Relaxed structures from a DFT study of Cl substituting for Al at the Σ3 (112)[1-10] symmetric tilt grain boundary in L12 Al3Sc

They can include metastable forms and reference structures, such as a clean host or a free molecule. Learned potentials proposed many of the starting structures, and made any amorphous part.

A slab (179 Al, 1 Cl and 60 Sc atoms, net moment 0.5 μB), relaxed in r2SCAN with the first 40 atoms held:
240
Lattice="11.5587 7.0782 0 -11.5587 7.0782 0 0 0 37.88" pbc="T T F"
Sc -2.837 4.815 17.928
Sc 2.929 4.818 17.918
Sc -2.837 11.892 17.928
Sc 2.929 11.896 17.918
Al -5.735 4.847 17.97
Al 0.047 4.75 18.023
Al 5.824 4.847 17.97
Al 0.047 11.828 18.023
Al -9.948 7.14 18.99
Al -1.516 7.138 18.99
Al 1.611 7.14 18.99
Al 10.043 7.139 18.99
Al -7.164 7.185 18.992
Al -4.304 7.18 18.992
Al 4.395 7.185 18.992
Al 7.255 7.18 18.992
Sc 0.047 2.251 20.009
Sc 0.047 9.329 20.009
Al -7.126 4.617 20.231
Al -4.346 4.615 20.234
Al 4.433 4.617 20.231
Al 7.213 4.615 20.234
Al -1.445 4.704 20.295
Al 1.534 4.707 20.292
Al -1.445 11.782 20.295
Al 1.534 11.785 20.292
Sc -2.911 2.212 20.728
Sc 2.998 2.212 20.741
Al -5.736 9.197 20.747
Al 5.823 9.198 20.747
Sc -2.911 9.29 20.728
Sc 2.998 9.29 20.741
Al -7.139 6.947 21.748
Al 4.42 6.946 21.748
Al -10.132 7.026 21.709
Al -1.352 7.026 21.714
Al 1.427 7.026 21.709
Al 10.207 7.026 21.714
Al -4.331 6.947 21.751
Al 7.228 6.947 21.751
Cl 1.734 4.55 5.759
Al -2.53 7.147 6.489
Al 9.001 7.174 6.5
Al 0.079 7.792 6.593
Al -5.439 7.094 6.699
Al 6.129 7.112 6.67
Al 0.099 0.806 6.84
Al 1.728 9.67 7.109
Al -1.701 2.578 7.221
Al -7.036 9.361 7.202
Al 4.432 9.397 7.223
Al -1.655 9.653 7.201
Sc -0.071 5.043 7.348
Al -4.256 9.445 7.321
Al 7.268 9.471 7.285
Sc -0.024 12.128 7.461
Sc 3.007 4.739 7.906
Al -5.767 4.743 7.989
Al 5.783 4.756 8.005
Sc 3.031 11.905 8.029
Sc -3.012 4.874 8.125
Sc -2.981 11.936 8.104
Al 1.544 7.189 8.763
Al -9.987 7.181 8.879
Al -7.137 7.196 8.941
Al -1.408 7.225 8.926
Al 4.38 7.176 8.868
Al 7.312 7.236 9.046
Al 10.097 7.21 8.98
Al -4.237 7.244 9.074
Al 2.942 2.44 9.663
Sc 0.038 2.473 9.672
Al 2.948 9.526 9.691
Sc 0.059 9.591 9.682
Al -2.858 2.486 9.799
Sc 5.825 9.545 9.838
Al -2.839 9.559 9.789
Sc -5.71 9.544 9.877
Al 1.455 4.854 10.377
Al 4.359 4.83 10.533
Al -1.359 4.871 10.484
Al -1.357 11.955 10.503
Al 1.458 11.956 10.468
Al -7.192 4.839 10.578
Al -4.299 4.846 10.625
Al 7.267 4.844 10.614
Al 0.056 0.14 11.41
Sc -8.623 7.209 11.435
Al 0.068 7.214 11.361
Sc 2.933 7.195 11.404
Al 5.813 7.188 11.438
Al -5.738 7.197 11.468
Sc -2.825 7.195 11.485
Sc 8.722 7.202 11.485
Al 1.49 2.496 12.224
Al 1.486 9.565 12.227
Al -1.38 2.49 12.263
Al -4.278 9.549 12.322
Al 4.374 9.542 12.292
Al -7.196 9.551 12.293
Al -1.37 9.562 12.259
Al 7.27 9.553 12.313
Sc 0.058 4.853 13.033
Sc -5.739 4.84 13.095
Al -2.825 4.825 13.09
Al 2.922 4.831 13.053
Sc 5.816 4.838 13.084
Al -2.828 11.906 13.093
Sc 0.052 11.929 13.059
Al 2.92 11.909 13.066
Al -10.073 7.22 13.931
Al -7.192 7.216 13.942
Al -1.379 7.212 13.943
Al 1.489 7.211 13.915
Al 4.363 7.21 13.928
Al 7.275 7.212 13.948
Al -4.274 7.211 13.957
Al 10.171 7.216 13.951
Al 0.047 2.483 14.794
Sc 2.936 2.486 14.832
Al -5.734 9.573 14.825
Sc -2.84 9.558 14.846
Al 0.049 9.555 14.797
Sc 2.935 9.558 14.828
Al 5.821 9.57 14.818
Sc -2.844 2.479 14.851
Al -7.187 4.867 15.549
Al 1.477 4.853 15.543
Al 4.371 4.87 15.545
Al -1.381 4.85 15.552
Al -4.281 4.866 15.556
Al 7.276 4.865 15.556
Al -1.384 11.928 15.558
Al 1.476 11.928 15.55
Sc -5.734 7.218 16.418
Sc 5.822 7.218 16.412
Sc 0.046 0.117 16.476
Al -8.611 7.219 16.457
Al -2.854 7.214 16.463
Sc 0.048 7.194 16.473
Al 2.947 7.216 16.451
Al 8.701 7.214 16.465
Al 1.543 2.397 17.45
Al 1.544 9.474 17.447
Al -1.449 2.395 17.456
Al -1.449 9.472 17.455
Al -7.155 9.507 17.56
Al -4.309 9.504 17.571
Al 4.403 9.506 17.557
Al 7.249 9.503 17.569
Al -2.857 4.576 22.625
Al 2.944 4.573 22.624
Al -2.857 11.655 22.625
Al 2.944 11.652 22.623
Sc -5.739 4.564 22.656
Sc 0.046 4.616 22.652
Sc 5.819 4.563 22.656
Sc 0.046 11.694 22.652
Al -1.382 2.222 23.288
Al 1.465 2.219 23.291
Al -1.382 9.3 23.289
Al 1.465 9.298 23.291
Al -7.175 9.281 23.356
Al -4.29 9.28 23.35
Al 4.383 9.281 23.356
Al 7.268 9.28 23.35
Sc -8.63 6.974 24.237
Al -5.73 6.965 24.233
Al 0.036 6.984 24.223
Sc 2.929 6.974 24.237
Al 5.828 6.966 24.233
Al 0.036 14.062 24.223
Sc -2.843 6.971 24.262
Sc 8.715 6.971 24.262
Al -7.177 4.61 25.11
Al -4.293 4.61 25.101
Al -1.399 4.611 25.089
Al 1.488 4.612 25.101
Al 4.381 4.61 25.11
Al 7.265 4.611 25.101
Al -1.4 11.69 25.089
Al 1.488 11.69 25.1
Al -2.841 2.235 25.895
Sc 0.035 2.249 25.861
Al 2.933 2.243 25.914
Sc -5.723 9.32 25.879
Al -2.841 9.313 25.895
Sc 0.035 9.328 25.861
Al 2.933 9.321 25.914
Sc 5.836 9.32 25.879
Al -10.111 6.968 26.728
Al -7.14 6.963 26.731
Al 1.448 6.968 26.729
Al 4.418 6.963 26.732
Al -4.289 6.959 26.797
Al -1.398 6.962 26.792
Al 7.269 6.959 26.797
Al 10.16 6.962 26.791
Sc -2.843 4.563 27.541
Sc -2.844 11.641 27.541
Al -5.717 4.586 27.649
Al 0.029 4.587 27.64
Sc 2.933 4.627 27.608
Al 0.028 11.666 27.639
Sc 2.933 11.706 27.608
Al 5.842 4.586 27.65
Al 1.449 2.273 28.44
Al -7.139 9.352 28.442
Al 1.448 9.351 28.44
Al 4.42 9.352 28.442
Al -1.379 2.227 28.45
Al -4.306 9.303 28.455
Al -1.379 9.305 28.45
Al 7.253 9.302 28.456
Al -8.625 7.113 28.991
Al 2.934 7.113 28.992
Al -2.844 6.848 29.33
Al 8.715 6.848 29.33
Sc -5.774 6.954 29.366
Sc 0.089 6.952 29.364
Sc 5.785 6.954 29.367
Sc 0.089 14.031 29.363
Al -7.057 4.49 30.184
Al -4.261 4.541 30.178
Al -1.426 4.542 30.18
Al 1.366 4.492 30.179
Al 4.5 4.491 30.186
Al 7.298 4.541 30.177
Al -1.426 11.621 30.18
Al 1.365 11.57 30.177
Sc -2.84 2.107 30.911
Sc 2.938 2.115 30.923
Al 0.013 2.339 30.922
Sc -2.841 9.185 30.911
Sc 2.938 9.195 30.923
Al -5.701 9.417 30.928
Al 0.012 9.418 30.923
Al 5.858 9.417 30.929
Al -8.632 6.218 31.402
Al 2.926 6.22 31.405

A slab (179 Al, 1 Cl and 60 Sc atoms), relaxed in r2SCAN with the first 40 atoms held:
240
Lattice="11.5587 7.0782 0 -11.5587 7.0782 0 0 0 37.88" pbc="T T F"
Sc -2.837 4.815 17.928
Sc 2.929 4.818 17.918
Sc -2.837 11.892 17.928
Sc 2.929 11.896 17.918
Al -5.735 4.847 17.97
Al 0.047 4.75 18.023
Al 5.824 4.847 17.97
Al 0.047 11.828 18.023
Al -9.948 7.14 18.99
Al -1.516 7.138 18.99
Al 1.611 7.14 18.99
Al 10.043 7.139 18.99
Al -7.164 7.185 18.992
Al -4.304 7.18 18.992
Al 4.395 7.185 18.992
Al 7.255 7.18 18.992
Sc 0.047 2.251 20.009
Sc 0.047 9.329 20.009
Al -7.126 4.617 20.231
Al -4.346 4.615 20.234
Al 4.433 4.617 20.231
Al 7.213 4.615 20.234
Al -1.445 4.704 20.295
Al 1.534 4.707 20.292
Al -1.445 11.782 20.295
Al 1.534 11.785 20.292
Sc -2.911 2.212 20.728
Sc 2.998 2.212 20.741
Al -5.736 9.197 20.747
Al 5.823 9.198 20.747
Sc -2.911 9.29 20.728
Sc 2.998 9.29 20.741
Al -7.139 6.947 21.748
Al 4.42 6.946 21.748
Al -10.132 7.026 21.709
Al -1.352 7.026 21.714
Al 1.427 7.026 21.709
Al 10.207 7.026 21.714
Al -4.331 6.947 21.751
Al 7.228 6.947 21.751
Al -6.957 6.634 6.343
Al -4.463 6.577 6.327
Al -9.488 6.846 6.314
Al -1.918 6.817 6.335
Al 8.698 7.163 6.536
Al 0.496 7.565 6.546
Al -0.19 0.775 6.684
Al 5.904 7.305 6.752
Al -1.807 2.622 7.121
Al 1.623 9.733 7.141
Al 1.916 2.387 7.203
Cl 5.814 3.719 7.171
Al -1.518 9.457 7.154
Al 4.385 9.524 7.267
Al 7.185 9.569 7.331
Sc -0.17 12.114 7.421
Sc 0.147 4.828 7.545
Sc -3.379 11.758 7.933
Sc 3.451 4.716 7.989
Al -5.756 4.799 7.981
Sc 3 11.919 8.109
Sc -2.952 4.877 8.161
Al 1.643 7.097 8.84
Al 10 7.141 8.927
Al -10.087 7.165 8.909
Al -1.304 7.163 8.887
Al -7.199 7.254 8.945
Al -4.29 7.268 8.929
Al 4.451 7.243 8.985
Al 7.262 7.258 9.048
Sc -5.731 9.673 9.576
Sc 0.007 2.432 9.682
Al 2.946 2.463 9.74
Al -2.831 9.531 9.692
Sc 0.089 9.542 9.706
Al 2.945 9.521 9.729
Al -2.869 2.468 9.786
Sc 5.82 9.599 9.87
Al 1.505 4.824 10.436
Al -1.423 11.924 10.44
Al -1.317 4.849 10.502
Al 1.419 11.941 10.508
Al 4.402 4.842 10.637
Al -7.174 4.882 10.6
Al -4.309 4.883 10.62
Al 7.267 4.851 10.633
Al 0.025 0.12 11.413
Sc -8.645 7.192 11.438
Al -5.733 7.236 11.396
Sc -2.812 7.19 11.415
Al 0.086 7.179 11.377
Sc 2.95 7.197 11.447
Al 5.827 7.219 11.496
Sc 8.71 7.214 11.502
Al 1.495 2.486 12.226
Al -4.291 9.551 12.243
Al -1.403 9.56 12.216
Al 1.481 9.555 12.241
Al -1.383 2.485 12.258
Al -7.162 9.55 12.258
Al 4.375 9.562 12.316
Al 7.269 9.569 12.331
Al -2.825 4.84 13.081
Sc 0.061 4.838 13.059
Al 2.933 4.815 13.054
Sc 5.831 4.843 13.121
Sc -5.737 4.861 13.098
Al -2.836 11.891 13.06
Sc 0.032 11.915 13.054
Al 2.914 11.915 13.078
Al -10.076 7.213 13.936
Al -7.189 7.225 13.922
Al -4.273 7.224 13.92
Al -1.39 7.21 13.925
Al 1.489 7.204 13.933
Al 4.368 7.218 13.954
Al 7.281 7.223 13.969
Al 10.167 7.208 13.955
Al 0.048 2.476 14.806
Sc 2.939 2.484 14.829
Al -5.73 9.564 14.797
Sc -2.841 9.559 14.822
Al 0.044 9.551 14.798
Sc 2.93 9.562 14.837
Al 5.824 9.578 14.832
Sc -2.84 2.484 14.853
Al -7.185 4.873 15.549
Al 1.475 4.842 15.555
Al -4.28 4.874 15.553
Al -1.386 4.852 15.552
Al 4.376 4.863 15.555
Al 7.277 4.857 15.561
Al -1.382 11.919 15.559
Al 1.474 11.927 15.551
Sc -5.734 7.221 16.402
Sc 5.824 7.216 16.421
Sc 0.046 0.115 16.48
Al -8.611 7.221 16.456
Al -2.856 7.217 16.453
Sc 0.046 7.191 16.471
Al 2.948 7.218 16.458
Al 8.702 7.217 16.471
Al 1.541 9.475 17.449
Al -1.45 2.395 17.46
Al 1.545 2.396 17.452
Al -1.45 9.472 17.451
Al -7.155 9.506 17.559
Al -4.309 9.503 17.562
Al 4.402 9.507 17.562
Al 7.248 9.505 17.579
Al -2.857 4.577 22.625
Al 2.944 4.575 22.624
Al -2.857 11.656 22.625
Al 2.944 11.653 22.624
Sc -5.739 4.563 22.656
Sc 0.046 4.616 22.651
Sc 5.819 4.564 22.656
Sc 0.046 11.694 22.651
Al -1.382 2.223 23.289
Al 1.465 2.22 23.291
Al -4.291 9.28 23.349
Al -1.381 9.301 23.288
Al 1.465 9.298 23.29
Al -7.175 9.281 23.355
Al 4.383 9.281 23.355
Al 7.269 9.28 23.35
Sc -8.63 6.974 24.236
Al -5.73 6.966 24.233
Al 0.036 6.985 24.223
Sc 2.929 6.975 24.237
Al 5.829 6.966 24.233
Al 0.036 14.063 24.223
Sc -2.843 6.972 24.262
Sc 8.715 6.972 24.262
Al -7.177 4.611 25.11
Al -4.293 4.611 25.101
Al -1.399 4.612 25.089
Al 1.488 4.613 25.1
Al 4.381 4.611 25.11
Al 7.265 4.611 25.101
Al -1.399 11.69 25.089
Al 1.488 11.691 25.1
Al -2.841 2.235 25.895
Al 2.933 2.244 25.914
Sc 0.035 2.25 25.861
Sc -5.722 9.321 25.879
Al -2.841 9.314 25.895
Sc 0.035 9.328 25.861
Al 2.933 9.322 25.914
Sc 5.836 9.32 25.879
Al -10.111 6.969 26.728
Al -7.139 6.964 26.731
Al 1.448 6.969 26.729
Al 4.419 6.964 26.732
Al -4.289 6.96 26.797
Al -1.398 6.963 26.791
Al 7.269 6.96 26.797
Al 10.16 6.963 26.791
Sc -2.843 4.564 27.54
Sc -2.843 11.642 27.541
Al -5.717 4.586 27.649
Al 0.029 4.588 27.639
Sc 2.933 4.628 27.608
Al 5.842 4.587 27.65
Al 0.029 11.666 27.639
Sc 2.933 11.706 27.608
Al -1.379 2.227 28.45
Al 1.448 2.275 28.44
Al -7.138 9.353 28.442
Al 1.449 9.352 28.44
Al 4.42 9.353 28.442
Al -4.305 9.303 28.455
Al -1.379 9.306 28.45
Al 7.253 9.303 28.455
Al -8.625 7.115 28.99
Al 2.934 7.114 28.992
Al -2.844 6.849 29.329
Al 8.715 6.848 29.33
Sc -5.774 6.954 29.366
Sc 0.089 6.953 29.363
Sc 5.785 6.954 29.366
Sc 0.089 14.031 29.363
Al -7.056 4.491 30.185
Al -4.26 4.542 30.177
Al -1.426 4.543 30.18
Al 1.366 4.493 30.178
Al 4.501 4.491 30.185
Al 7.298 4.542 30.177
Al -1.426 11.621 30.18
Al 1.365 11.57 30.177
Sc -2.84 2.108 30.911
Sc 2.938 2.116 30.923
Al 0.013 2.34 30.922
Sc -2.84 9.186 30.911
Sc 2.938 9.195 30.923
Al -5.701 9.417 30.928
Al 0.013 9.418 30.923
Al 5.858 9.417 30.928
Al -8.632 6.218 31.402
Al 2.927 6.22 31.404

A slab (180 Al and 60 Sc atoms), relaxed in r2SCAN with the first 40 atoms held:
240
Lattice="11.5587 7.0782 0 -11.5587 7.0782 0 0 0 37.88" pbc="T T F"
Sc -2.837 4.815 17.928
Sc 2.929 4.818 17.918
Sc -2.837 11.892 17.928
Sc 2.929 11.896 17.918
Al -5.735 4.847 17.97
Al 0.047 4.75 18.023
Al 5.824 4.847 17.97
Al 0.047 11.828 18.023
Al -9.948 7.14 18.99
Al -1.516 7.138 18.99
Al 1.611 7.14 18.99
Al 10.043 7.139 18.99
Al -7.164 7.185 18.992
Al -4.304 7.18 18.992
Al 4.395 7.185 18.992
Al 7.255 7.18 18.992
Sc 0.047 2.251 20.009
Sc 0.047 9.329 20.009
Al -7.126 4.617 20.231
Al -4.346 4.615 20.234
Al 4.433 4.617 20.231
Al 7.213 4.615 20.234
Al -1.445 4.704 20.295
Al 1.534 4.707 20.292
Al -1.445 11.782 20.295
Al 1.534 11.785 20.292
Sc -2.911 2.212 20.728
Sc 2.998 2.212 20.741
Al -5.736 9.197 20.747
Al 5.823 9.198 20.747
Sc -2.911 9.29 20.728
Sc 2.998 9.29 20.741
Al -7.139 6.947 21.748
Al 4.42 6.946 21.748
Al -10.132 7.026 21.709
Al -1.352 7.026 21.714
Al 1.427 7.026 21.709
Al 10.207 7.026 21.714
Al -4.331 6.947 21.751
Al 7.228 6.947 21.751
Al -6.913 6.601 6.318
Al -4.424 6.566 6.31
Al -1.875 6.821 6.346
Al -9.435 6.862 6.315
Al 8.742 7.192 6.494
Al 0.622 7.431 6.5
Al -0.178 0.718 6.621
Al 5.914 7.223 6.669
Al -1.348 9.417 7.111
Al 1.856 2.401 7.171
Al -1.762 2.577 7.16
Al 1.635 9.657 7.175
Al 4.374 9.43 7.263
Al 7.215 9.492 7.321
Sc -0.044 12.095 7.442
Sc 0.064 4.82 7.588
Al -5.737 4.742 7.923
Sc 3.043 4.857 8.024
Sc -3 11.797 7.981
Sc 3.029 11.894 8.095
Sc -2.945 4.857 8.155
Al 5.803 5.001 8.163
Al -10.066 7.176 8.898
Al -7.185 7.245 8.922
Al -1.321 7.177 8.904
Al 1.565 7.174 8.929
Al 10.056 7.153 8.911
Al -4.288 7.257 8.915
Al 4.4 7.233 8.989
Al 7.294 7.216 9.008
Sc 0.013 2.44 9.704
Al 2.943 2.465 9.697
Al -2.82 9.499 9.676
Sc -5.723 9.614 9.685
Sc 0.094 9.562 9.741
Al -2.862 2.458 9.793
Al 2.951 9.539 9.767
Sc 5.83 9.581 9.856
Al -1.345 4.846 10.526
Al 1.467 4.834 10.476
Al -1.384 11.927 10.453
Al 1.454 11.946 10.513
Al 4.364 4.845 10.581
Al 7.293 4.837 10.584
Al -7.167 4.872 10.592
Al -4.303 4.867 10.612
Al 0.039 0.122 11.413
Sc -8.628 7.201 11.43
Al -5.731 7.226 11.403
Sc -2.826 7.187 11.425
Al 0.066 7.195 11.412
Sc 2.935 7.199 11.47
Al 5.824 7.195 11.456
Sc 8.719 7.201 11.483
Al 1.497 2.485 12.231
Al -4.283 9.55 12.246
Al -1.401 9.555 12.231
Al -1.38 2.479 12.267
Al -7.17 9.552 12.252
Al 1.482 9.562 12.265
Al 4.384 9.555 12.314
Al 7.27 9.555 12.321
Al -2.826 4.833 13.082
Sc 0.061 4.84 13.067
Al 2.931 4.823 13.076
Sc 5.829 4.837 13.084
Sc -5.733 4.855 13.093
Al -2.835 11.9 13.075
Sc 0.032 11.921 13.052
Al 2.92 11.915 13.075
Al -10.072 7.213 13.934
Al -7.187 7.223 13.922
Al -4.274 7.22 13.925
Al -1.392 7.21 13.934
Al 1.488 7.206 13.948
Al 4.373 7.213 13.95
Al 7.278 7.215 13.955
Al 10.167 7.207 13.953
Sc -2.84 2.48 14.85
Al 0.05 2.473 14.804
Sc 2.941 2.482 14.829
Al -5.731 9.566 14.794
Sc -2.845 9.558 14.826
Al 0.043 9.553 14.804
Sc 2.935 9.562 14.84
Al 5.827 9.574 14.825
Al -7.184 4.874 15.547
Al -1.385 4.85 15.555
Al 1.479 4.843 15.556
Al -4.28 4.871 15.552
Al 4.38 4.863 15.551
Al 7.274 4.859 15.555
Al -1.385 11.921 15.557
Al 1.475 11.928 15.55
Sc -5.734 7.221 16.404
Sc 5.826 7.217 16.419
Sc 0.046 0.114 16.48
Al -8.61 7.221 16.456
Al -2.856 7.218 16.456
Sc 0.045 7.191 16.477
Al 2.95 7.216 16.458
Al 8.702 7.214 16.467
Al -1.45 2.394 17.458
Al 1.547 2.395 17.451
Al -1.451 9.472 17.452
Al 1.542 9.474 17.451
Al -7.154 9.507 17.555
Al -4.309 9.503 17.564
Al 4.403 9.507 17.562
Al 7.25 9.504 17.577
Al -2.857 4.577 22.625
Al 2.944 4.574 22.624
Al -2.857 11.655 22.624
Al 2.944 11.652 22.623
Sc -5.739 4.563 22.656
Sc 0.046 4.616 22.651
Sc 5.819 4.563 22.656
Sc 0.046 11.694 22.651
Al -1.382 2.222 23.289
Al 1.465 2.22 23.291
Al -4.291 9.28 23.349
Al -1.382 9.3 23.288
Al 1.465 9.298 23.291
Al 7.268 9.28 23.35
Al -7.175 9.281 23.355
Al 4.383 9.281 23.355
Sc -8.63 6.974 24.237
Al -5.73 6.966 24.233
Al 0.036 6.984 24.223
Sc 2.929 6.974 24.237
Al 5.828 6.966 24.233
Al 0.036 14.063 24.223
Sc -2.843 6.971 24.262
Sc 8.715 6.972 24.261
Al -7.178 4.61 25.11
Al -4.293 4.611 25.101
Al -1.399 4.611 25.089
Al 1.488 4.612 25.101
Al 4.381 4.61 25.11
Al 7.265 4.611 25.101
Al -1.399 11.69 25.089
Al 1.488 11.69 25.1
Al -2.841 2.235 25.895
Sc 0.035 2.249 25.861
Al 2.933 2.243 25.914
Sc -5.723 9.32 25.879
Al -2.841 9.313 25.895
Sc 0.035 9.328 25.861
Al 2.933 9.321 25.914
Sc 5.836 9.32 25.879
Al -10.111 6.968 26.728
Al -7.14 6.963 26.731
Al 1.448 6.968 26.728
Al 4.419 6.963 26.731
Al -4.29 6.959 26.797
Al -1.398 6.962 26.791
Al 7.269 6.959 26.797
Al 10.16 6.962 26.791
Sc -2.844 4.563 27.54
Sc -2.843 11.641 27.54
Al -5.717 4.586 27.65
Al 0.028 4.588 27.639
Sc 2.933 4.628 27.608
Al 5.842 4.586 27.649
Al 0.029 11.666 27.639
Sc 2.933 11.706 27.608
Al -1.379 2.226 28.45
Al 1.449 2.273 28.44
Al -1.379 9.305 28.45
Al -7.139 9.352 28.442
Al 1.449 9.352 28.439
Al 4.42 9.352 28.442
Al -4.306 9.303 28.455
Al 7.253 9.303 28.455
Al -8.625 7.113 28.991
Al 2.934 7.114 28.991
Al -2.844 6.848 29.329
Al 8.715 6.848 29.329
Sc -5.774 6.954 29.366
Sc 0.089 6.953 29.363
Sc 5.785 6.954 29.366
Sc 0.089 14.031 29.363
Al -7.058 4.491 30.185
Al -4.261 4.541 30.177
Al -1.426 4.542 30.18
Al 1.365 4.492 30.178
Al 4.501 4.49 30.185
Al 7.298 4.541 30.177
Al -1.426 11.62 30.179
Al 1.366 11.57 30.178
Sc -2.841 2.107 30.911
Sc 2.938 2.116 30.923
Al 0.013 2.339 30.922
Sc -2.84 9.186 30.91
Sc 2.938 9.194 30.923
Al -5.701 9.417 30.928
Al 0.013 9.418 30.922
Al 5.858 9.417 30.928
Al -8.632 6.219 31.404
Al 2.927 6.218 31.403
